Relaxed structures from a DFT study of these cases:
- HfCl4 adsorbed on a full inhibitor layer of butylphosphonic acid (bound by BuPO3H2 → PC4H10O3* + ½ H2; 5.6 per nm²) on bare TiN(100)
- the reaction [C4H9O3P]H* + HfCl4 → [C4H9O3P]HfCl3* + HCl at a full inhibitor layer of butylphosphonic acid (bound by BuPO3H2 → PC4H10O3* + ½ H2; 5.6 per nm²) on bare TiN(100)
- the reaction HfCl4 → HfCl3* + Cl* at a full inhibitor layer of butylphosphonic acid (bound by BuPO3H2 → PC4H10O3* + ½ H2; 5.6 per nm²) on bare TiN(100)
- HfCl4 adsorbed on a full inhibitor layer of butylphosphonic acid (bound by BuPO3H2 → PC4H10O3* + ½ H2; 5.6 per nm²), less one molecule per cell, on bare TiN(100)
- the reaction [C4H9O3P]H* + HfCl4 → [C4H9O3P]HfCl3* + HCl at a full inhibitor layer of butylphosphonic acid (bound by BuPO3H2 → PC4H10O3* + ½ H2; 5.6 per nm²), less one molecule per cell, on bare TiN(100)

They can include metastable forms and reference structures, such as a clean host or a free molecule. Learned potentials proposed many of the starting structures, and made any amorphous part.

A slab (C40Cl4H100HfN80O30P10Ti80), relaxed in r2SCAN+rVV10 with the first 80 atoms held:
345
Lattice="13.3585 0 0 0 13.3585 0 0 0 32.5" pbc="T T F"
N 0 0 6
N 6.679 0 6
Ti 4.676 0.668 6
Ti 11.355 0.668 6
N 2.672 1.336 6
N 9.351 1.336 6
Ti 0.668 2.004 6
Ti 7.347 2.004 6
N 5.343 2.672 6
N 12.023 2.672 6
Ti 3.34 3.34 6
Ti 10.019 3.34 6
N 1.336 4.008 6
N 8.015 4.008 6
Ti 6.011 4.676 6
Ti 12.691 4.676 6
N 4.008 5.343 6
N 10.687 5.343 6
Ti 2.004 6.011 6
Ti 8.683 6.011 6
N 0 6.679 6
N 6.679 6.679 6
Ti 4.676 7.347 6
Ti 11.355 7.347 6
N 2.672 8.015 6
N 9.351 8.015 6
Ti 0.668 8.683 6
Ti 7.347 8.683 6
N 5.343 9.351 6
N 12.023 9.351 6
Ti 3.34 10.019 6
Ti 10.019 10.019 6
N 1.336 10.687 6
N 8.015 10.687 6
Ti 6.011 11.355 6
Ti 12.691 11.355 6
N 4.008 12.023 6
N 10.687 12.023 6
Ti 2.004 12.691 6
Ti 8.683 12.691 6
Ti 0 0 8.112
Ti 6.679 0 8.112
N 4.676 0.668 8.112
N 11.355 0.668 8.112
Ti 2.672 1.336 8.112
Ti 9.351 1.336 8.112
N 0.668 2.004 8.112
N 7.347 2.004 8.112
Ti 5.343 2.672 8.112
Ti 12.023 2.672 8.112
N 3.34 3.34 8.112
N 10.019 3.34 8.112
Ti 1.336 4.008 8.112
Ti 8.015 4.008 8.112
N 6.011 4.676 8.112
N 12.691 4.676 8.112
Ti 4.008 5.343 8.112
Ti 10.687 5.343 8.112
N 2.004 6.011 8.112
N 8.683 6.011 8.112
Ti 0 6.679 8.112
Ti 6.679 6.679 8.112
N 4.676 7.347 8.112
N 11.355 7.347 8.112
Ti 2.672 8.015 8.112
Ti 9.351 8.015 8.112
N 0.668 8.683 8.112
N 7.347 8.683 8.112
Ti 5.343 9.351 8.112
Ti 12.023 9.351 8.112
N 3.34 10.019 8.112
N 10.019 10.019 8.112
Ti 1.336 10.687 8.112
Ti 8.015 10.687 8.112
N 6.011 11.355 8.112
N 12.691 11.355 8.112
Ti 4.008 12.023 8.112
Ti 10.687 12.023 8.112
N 2.004 12.691 8.112
N 8.683 12.691 8.112
Ti 4.675 0.671 10.229
Ti 11.356 0.666 10.222
Ti 0.668 2.007 10.229
Ti 7.348 2.001 10.222
Ti 3.341 3.337 10.223
Ti 10.019 3.342 10.228
Ti 6.011 4.678 10.228
Ti 12.692 4.673 10.222
Ti 2.003 6.014 10.228
Ti 8.684 6.009 10.222
Ti 4.677 7.345 10.222
Ti 11.355 7.35 10.228
Ti 0.669 8.681 10.222
Ti 7.347 8.686 10.228
Ti 3.34 10.022 10.228
Ti 10.02 10.017 10.222
Ti 6.013 11.353 10.223
Ti 12.691 11.358 10.228
Ti 2.005 12.689 10.223
Ti 8.683 12.694 10.228
N 0.002 0.002 10.256
N 6.678 -0.001 10.256
N 2.671 1.335 10.256
N 9.353 1.337 10.256
N 5.345 2.673 10.256
N 12.022 2.671 10.256
N 1.338 4.009 10.256
N 8.014 4.007 10.255
N 4.006 5.343 10.255
N 10.689 5.345 10.256
N -0.001 6.679 10.255
N 6.681 6.681 10.256
N 2.674 8.017 10.256
N 9.35 8.014 10.255
N 5.343 9.35 10.255
N 12.025 9.352 10.256
N 1.335 10.686 10.255
N 8.017 10.688 10.256
N 4.01 12.024 10.257
N 10.686 12.022 10.255
N 4.669 0.684 12.305
N 11.361 0.652 12.284
N 0.661 2.02 12.305
N 7.353 1.988 12.284
N 3.346 3.324 12.285
N 10.012 3.356 12.304
N 6.004 4.691 12.304
N 12.697 4.66 12.284
N 1.997 6.027 12.304
N 8.689 5.995 12.284
N 4.682 7.331 12.284
N 11.348 7.363 12.304
N 0.674 8.667 12.284
N 7.341 8.699 12.304
N 3.333 10.035 12.304
N 10.025 10.003 12.284
N 6.018 11.339 12.285
N 12.684 11.371 12.304
N 2.01 12.675 12.285
N 8.676 12.707 12.304
Ti 0 0.003 12.361
Ti 6.684 0 12.377
Ti 2.676 1.335 12.377
Ti 9.351 1.339 12.361
Ti 5.343 2.674 12.36
Ti 12.027 2.671 12.376
Ti 1.336 4.01 12.36
Ti 8.02 4.007 12.375
Ti 4.012 5.343 12.376
Ti 10.687 5.346 12.36
Ti 0.004 6.679 12.376
Ti 6.679 6.682 12.358
Ti 2.672 8.018 12.36
Ti 9.356 8.015 12.374
Ti 5.348 9.351 12.376
Ti 12.023 9.354 12.359
Ti 1.341 10.687 12.375
Ti 8.015 10.69 12.359
Ti 4.008 12.026 12.361
Ti 10.692 12.023 12.373
O 10.511 11.899 14.35
O 0.201 0.099 14.446
O 2.494 1.206 14.355
O 9.55 1.435 14.446
O 11.845 2.543 14.353
O 5.544 2.77 14.444
O 7.837 3.88 14.352
O 1.535 4.107 14.445
O 3.828 5.215 14.352
O 10.887 5.442 14.444
O 13.18 6.55 14.352
O 6.878 6.778 14.442
O 9.174 7.883 14.351
O 2.873 8.116 14.445
O 5.167 9.223 14.352
O 12.224 9.45 14.444
O 1.16 10.558 14.352
O 8.217 10.788 14.443
O 4.21 12.123 14.447
O 6.502 13.231 14.354
P 1.31 0.825 15.228
P 10.661 2.162 15.226
P 6.652 3.499 15.224
P 2.644 4.835 15.226
P 11.996 6.17 15.225
P 7.989 7.503 15.223
P 3.983 8.842 15.226
P 13.335 10.176 15.225
P 9.328 11.514 15.222
P 5.319 12.849 15.229
H 8.921 0.253 15.296
H 4.913 1.588 15.294
H 0.906 2.924 15.292
H 10.257 4.261 15.291
H 6.247 5.597 15.286
H 2.243 6.934 15.29
H 11.596 8.268 15.289
H 7.588 9.602 15.287
H 3.581 10.94 15.293
H 12.931 12.274 15.293
O 4.766 0.798 15.896
O 0.757 2.133 15.894
O 10.108 3.47 15.892
O 6.097 4.807 15.888
O 2.092 6.143 15.891
O 11.443 7.478 15.891
O 7.438 8.811 15.889
O 3.432 10.149 15.895
O 12.783 11.483 15.893
O 8.775 12.818 15.895
H 11.321 0.166 16.302
H 7.31 1.504 16.306
H 3.305 2.84 16.303
H 12.655 4.173 16.304
H 8.647 5.504 16.299
H 4.644 6.843 16.3
H 0.639 8.177 16.294
H 9.997 9.515 16.275
H 5.98 10.853 16.302
H 1.972 12.188 16.304
C 11.192 1.198 16.639
C 7.185 2.538 16.638
C 3.177 3.872 16.638
C 12.528 5.206 16.638
C 8.52 6.536 16.634
C 4.517 7.875 16.636
C 0.512 9.208 16.633
C 9.867 10.542 16.624
C 5.855 11.885 16.64
C 1.842 13.219 16.641
H 2.837 0.25 16.867
H 12.188 1.587 16.864
H 8.182 2.926 16.86
H 4.173 4.262 16.861
H 0.166 5.595 16.86
H 9.516 6.925 16.857
H 5.514 8.264 16.857
H 1.508 9.597 16.856
H 10.861 10.931 16.852
H 6.852 12.273 16.859
H 7.983 10.234 17.648
H 9.311 0.897 17.67
H 5.307 2.239 17.676
H 1.3 3.565 17.676
H 10.653 4.897 17.678
H 6.65 6.209 17.677
H 2.646 7.56 17.681
H 11.998 8.892 17.674
H 3.982 11.579 17.685
H 13.321 12.911 17.674
C 10.315 1.261 17.889
C 6.31 2.611 17.89
C 2.302 3.938 17.89
C 11.654 5.273 17.891
C 7.645 6.602 17.887
C 3.646 7.941 17.891
C 12.998 9.268 17.888
C 8.99 10.584 17.875
C 4.986 11.947 17.897
C 0.965 13.281 17.893
H 0.861 0.964 18.216
H 10.215 2.303 18.214
H 6.206 3.656 18.203
H 2.195 4.981 18.209
H 11.546 6.317 18.206
H 7.519 7.647 18.19
H 3.534 8.985 18.205
H 12.889 10.31 18.21
H 8.901 11.618 18.228
H 4.886 12.989 18.222
H 9.774 8.71 18.571
H 7.076 0.768 18.683
H 3.08 2.094 18.669
H 12.435 3.433 18.677
H 8.456 4.783 18.692
H 4.438 6.105 18.678
H 0.418 7.421 18.662
H 5.76 10.095 18.657
H 1.736 11.431 18.664
H 11.081 12.766 18.656
C 10.912 0.43 19.019
C 6.913 1.797 19.028
C 2.909 3.119 19.024
C 12.264 4.459 19.027
C 8.266 5.809 19.032
C 4.262 7.131 19.027
C 0.252 8.447 19.017
C 9.583 9.712 18.975
C 5.594 11.116 19.023
C 1.567 12.454 19.024
H 11.902 0.825 19.272
H 7.906 2.194 19.267
H 3.899 3.52 19.266
H 13.253 4.863 19.267
H 9.249 6.231 19.27
H 5.25 7.54 19.265
H 1.244 8.847 19.254
H 10.561 10.11 19.269
H 6.585 11.514 19.269
H 2.556 12.852 19.274
H 7.712 9.18 19.951
H 5.073 1.339 20.086
H 1.07 2.644 20.076
H 10.427 3.985 20.083
H 6.434 5.316 20.088
H 2.429 6.651 20.087
H 11.776 7.981 20.082
H 3.748 10.653 20.066
H 13.08 11.977 20.067
H 9.065 13.307 20.055
C 8.693 9.593 20.201
C 10.043 0.389 20.267
C 6.052 1.785 20.283
C 2.049 3.087 20.279
C 11.404 4.432 20.283
C 7.405 5.778 20.287
C 3.405 7.101 20.285
C 12.758 8.422 20.277
C 4.735 11.074 20.278
C 0.7 12.416 20.276
H 8.52 10.58 20.646
H 0.531 0.064 20.669
H 9.869 1.394 20.663
H 5.883 2.799 20.655
H 1.88 4.095 20.666
H 11.231 5.442 20.664
H 7.217 6.786 20.665
H 3.23 8.111 20.667
H 12.594 9.432 20.659
H 4.586 12.076 20.689
H 9.147 8.94 20.949
H 6.527 1.213 21.082
H 2.524 2.502 21.07
H 11.881 3.854 21.077
H 7.889 5.21 21.085
H 3.886 6.524 21.078
H 13.234 7.84 21.069
H 5.2 10.463 21.056
H 1.171 11.825 21.065
H 10.513 13.156 21.056
Cl 7.445 12.316 22.72
Cl 10.906 10.712 22.858
Cl 7.767 8.634 23.579
Hf 8.763 10.708 23.716
Cl 8.926 11.244 25.943

A slab (C40Cl4H100HfN80O30P10Ti80), relaxed in r2SCAN+rVV10 with the first 80 atoms held:
345
Lattice="13.3585 0 0 0 13.3585 0 0 0 32.5" pbc="T T F"
N 0 0 6
N 6.679 0 6
Ti 4.676 0.668 6
Ti 11.355 0.668 6
N 2.672 1.336 6
N 9.351 1.336 6
Ti 0.668 2.004 6
Ti 7.347 2.004 6
N 5.343 2.672 6
N 12.023 2.672 6
Ti 3.34 3.34 6
Ti 10.019 3.34 6
N 1.336 4.008 6
N 8.015 4.008 6
Ti 6.011 4.676 6
Ti 12.691 4.676 6
N 4.008 5.343 6
N 10.687 5.343 6
Ti 2.004 6.011 6
Ti 8.683 6.011 6
N 0 6.679 6
N 6.679 6.679 6
Ti 4.676 7.347 6
Ti 11.355 7.347 6
N 2.672 8.015 6
N 9.351 8.015 6
Ti 0.668 8.683 6
Ti 7.347 8.683 6
N 5.343 9.351 6
N 12.023 9.351 6
Ti 3.34 10.019 6
Ti 10.019 10.019 6
N 1.336 10.687 6
N 8.015 10.687 6
Ti 6.011 11.355 6
Ti 12.691 11.355 6
N 4.008 12.023 6
N 10.687 12.023 6
Ti 2.004 12.691 6
Ti 8.683 12.691 6
Ti 0 0 8.112
Ti 6.679 0 8.112
N 4.676 0.668 8.112
N 11.355 0.668 8.112
Ti 2.672 1.336 8.112
Ti 9.351 1.336 8.112
N 0.668 2.004 8.112
N 7.347 2.004 8.112
Ti 5.343 2.672 8.112
Ti 12.023 2.672 8.112
N 3.34 3.34 8.112
N 10.019 3.34 8.112
Ti 1.336 4.008 8.112
Ti 8.015 4.008 8.112
N 6.011 4.676 8.112
N 12.691 4.676 8.112
Ti 4.008 5.343 8.112
Ti 10.687 5.343 8.112
N 2.004 6.011 8.112
N 8.683 6.011 8.112
Ti 0 6.679 8.112
Ti 6.679 6.679 8.112
N 4.676 7.347 8.112
N 11.355 7.347 8.112
Ti 2.672 8.015 8.112
Ti 9.351 8.015 8.112
N 0.668 8.683 8.112
N 7.347 8.683 8.112
Ti 5.343 9.351 8.112
Ti 12.023 9.351 8.112
N 3.34 10.019 8.112
N 10.019 10.019 8.112
Ti 1.336 10.687 8.112
Ti 8.015 10.687 8.112
N 6.011 11.355 8.112
N 12.691 11.355 8.112
Ti 4.008 12.023 8.112
Ti 10.687 12.023 8.112
N 2.004 12.691 8.112
N 8.683 12.691 8.112
Ti 4.675 0.67 10.229
Ti 11.356 0.666 10.223
Ti 0.667 2.006 10.229
Ti 7.348 2.002 10.223
Ti 3.34 3.338 10.223
Ti 10.019 3.342 10.229
Ti 6.011 4.678 10.229
Ti 12.692 4.673 10.223
Ti 2.003 6.014 10.229
Ti 8.684 6.009 10.223
Ti 4.676 7.345 10.223
Ti 11.355 7.35 10.229
Ti 0.669 8.681 10.223
Ti 7.347 8.686 10.229
Ti 3.339 10.022 10.229
Ti 10.02 10.017 10.223
Ti 6.012 11.353 10.223
Ti 12.691 11.357 10.229
Ti 2.005 12.689 10.223
Ti 8.683 12.693 10.229
N 0.001 0.001 10.257
N 6.679 -0.001 10.255
N 2.671 1.335 10.256
N 9.352 1.337 10.257
N 5.345 2.673 10.256
N 12.022 2.671 10.256
N 1.337 4.009 10.257
N 8.015 4.007 10.255
N 4.007 5.343 10.255
N 10.688 5.344 10.257
N 0 6.679 10.255
N 6.681 6.68 10.256
N 2.673 8.016 10.257
N 9.351 8.014 10.255
N 5.343 9.35 10.256
N 12.024 9.352 10.257
N 1.336 10.686 10.256
N 8.017 10.688 10.256
N 4.009 12.024 10.257
N 10.687 12.022 10.255
N 4.669 0.684 12.306
N 11.361 0.651 12.285
N 0.661 2.02 12.306
N 7.353 1.987 12.285
N 3.346 3.323 12.285
N 10.012 3.356 12.306
N 6.004 4.692 12.305
N 12.697 4.658 12.286
N 1.997 6.028 12.305
N 8.689 5.994 12.284
N 4.682 7.33 12.285
N 11.348 7.363 12.305
N 0.674 8.666 12.286
N 7.34 8.699 12.305
N 3.333 10.035 12.306
N 10.025 10.002 12.285
N 6.018 11.338 12.285
N 12.684 11.371 12.306
N 2.01 12.674 12.286
N 8.676 12.707 12.305
Ti -0.001 0.002 12.36
Ti 6.685 0 12.374
Ti 2.677 1.336 12.375
Ti 9.35 1.338 12.36
Ti 5.342 2.674 12.359
Ti 12.027 2.672 12.376
Ti 1.335 4.01 12.36
Ti 8.02 4.007 12.373
Ti 4.012 5.344 12.374
Ti 10.686 5.345 12.36
Ti 0.005 6.68 12.374
Ti 6.678 6.681 12.358
Ti 2.671 8.018 12.36
Ti 9.356 8.015 12.372
Ti 5.349 9.351 12.375
Ti 12.023 9.353 12.36
Ti 1.341 10.687 12.375
Ti 8.014 10.689 12.359
Ti 4.007 12.025 12.36
Ti 10.692 12.023 12.372
O 9.175 7.883 14.349
O 10.51 11.896 14.349
O 0.2 0.1 14.447
O 2.494 1.209 14.352
O 9.55 1.433 14.448
O 11.844 2.541 14.353
O 5.544 2.769 14.443
O 7.838 3.878 14.35
O 1.536 4.108 14.446
O 3.83 5.217 14.351
O 10.888 5.441 14.447
O 13.182 6.551 14.352
O 6.879 6.776 14.441
O 2.874 8.116 14.448
O 5.168 9.222 14.353
O 12.226 9.448 14.447
O 1.162 10.558 14.353
O 8.215 10.785 14.444
O 4.211 12.12 14.447
O 6.504 13.231 14.352
P 1.31 0.829 15.226
P 10.661 2.16 15.227
P 6.654 3.497 15.222
P 2.646 4.837 15.225
P 11.999 6.169 15.226
P 7.991 7.5 15.221
P 3.985 8.842 15.228
P 13.337 10.177 15.227
P 9.327 11.512 15.221
P 5.321 12.851 15.226
H 8.925 0.251 15.295
H 4.916 1.59 15.289
H 0.91 2.929 15.29
H 10.263 4.26 15.293
H 6.251 5.596 15.284
H 2.248 6.937 15.291
H 11.602 8.269 15.291
H 7.59 9.599 15.29
H 3.586 10.941 15.294
H 12.935 12.276 15.291
O 4.765 0.799 15.891
O 0.757 2.137 15.891
O 10.11 3.468 15.894
O 6.099 4.805 15.886
O 2.095 6.145 15.892
O 11.446 7.477 15.891
O 7.441 8.807 15.891
O 3.436 10.15 15.896
O 12.784 11.484 15.892
O 8.776 12.816 15.894
H 11.322 0.162 16.295
H 7.31 1.5 16.3
H 3.305 2.839 16.298
H 12.659 4.172 16.298
H 8.648 5.496 16.28
H 4.643 6.843 16.303
H 0.64 8.18 16.301
H 9.995 9.51 16.27
H 5.979 10.855 16.303
H 1.97 12.191 16.301
C 11.193 1.192 16.638
C 7.186 2.534 16.635
C 3.18 3.871 16.635
C 12.533 5.204 16.636
C 8.524 6.526 16.625
C 4.52 7.876 16.638
C 0.513 9.212 16.638
C 9.865 10.537 16.622
C 5.856 11.887 16.639
C 1.843 13.224 16.638
H 9.522 6.909 16.849
H 2.839 0.254 16.861
H 12.188 1.581 16.865
H 8.184 2.92 16.856
H 4.178 4.258 16.857
H 0.172 5.591 16.858
H 5.519 8.261 16.855
H 1.51 9.6 16.86
H 10.861 10.924 16.85
H 6.854 12.274 16.86
H 7.981 10.234 17.647
H 9.309 0.89 17.665
H 5.311 2.23 17.674
H 1.304 3.572 17.676
H 10.658 4.898 17.675
H 6.649 6.213 17.662
H 2.653 7.565 17.693
H 11.998 8.9 17.677
H 3.975 11.598 17.672
H 13.325 12.915 17.675
C 10.315 1.245 17.89
C 6.312 2.604 17.887
C 2.309 3.935 17.891
C 11.661 5.266 17.891
C 7.652 6.581 17.879
C 3.655 7.945 17.898
C 12.999 9.273 17.893
C 8.99 10.576 17.874
C 4.982 11.955 17.891
C 0.968 13.286 17.891
H 0.864 0.97 18.213
H 10.221 2.283 18.228
H 6.205 3.649 18.2
H 2.211 4.978 18.216
H 11.56 6.307 18.215
H 7.548 7.621 18.207
H 3.546 8.989 18.211
H 12.892 10.316 18.214
H 8.906 11.608 18.234
H 4.89 12.996 18.219
H 8.425 4.727 18.638
H 9.752 8.69 18.559
H 11.077 12.737 18.626
H 7.083 0.764 18.682
H 3.072 2.08 18.655
H 12.431 3.413 18.657
H 4.438 6.107 18.685
H 0.415 7.427 18.668
H 5.73 10.092 18.653
H 1.742 11.437 18.66
C 10.907 0.393 19.008
C 6.917 1.793 19.027
C 2.913 3.104 19.017
C 12.266 4.437 19.019
C 8.257 5.749 19.004
C 4.275 7.136 19.032
C 0.247 8.451 19.025
C 9.58 9.695 18.968
C 5.57 11.114 19.02
C 1.575 12.461 19.02
H 11.895 0.783 19.272
H 7.908 2.193 19.268
H 3.907 3.494 19.257
H 13.258 4.832 19.263
H 9.248 6.144 19.251
H 5.269 7.537 19.259
H 1.238 8.85 19.269
H 10.566 10.077 19.251
H 6.562 11.5 19.281
H 2.566 12.859 19.264
H 6.413 5.278 20.049
H 7.707 9.202 19.954
H 3.701 10.68 20.032
H 9.049 13.264 20.025
H 5.076 1.329 20.08
H 1.071 2.65 20.073
H 10.424 3.968 20.068
H 2.445 6.688 20.11
H 11.763 7.982 20.075
H 13.093 11.991 20.071
C 8.698 9.59 20.203
C 10.032 0.328 20.253
C 6.053 1.777 20.28
C 2.058 3.073 20.276
C 11.407 4.401 20.274
C 7.397 5.708 20.259
C 3.432 7.119 20.299
C 12.745 8.419 20.281
C 4.693 11.077 20.263
C 0.717 12.424 20.277
H 0.555 0.072 20.674
H 9.87 1.323 20.676
H 5.881 2.79 20.653
H 1.909 4.08 20.675
H 11.246 5.407 20.672
H 7.237 6.712 20.659
H 3.281 8.131 20.686
H 12.58 9.426 20.673
H 8.559 10.576 20.659
H 4.558 12.078 20.682
H 9.143 8.923 20.946
H 7.864 5.108 21.043
H 5.131 10.447 21.04
H 10.49 13.066 21.027
H 6.527 1.204 21.08
H 2.527 2.471 21.058
H 11.877 3.805 21.06
H 3.91 6.531 21.086
H 13.215 7.828 21.07
H 1.188 11.828 21.062
Cl 7.36 12.287 22.718
Cl 6.558 8.581 22.93
Cl 10.072 9.833 23.715
Hf 7.818 10.305 23.801
Cl 7.224 10.557 26.006
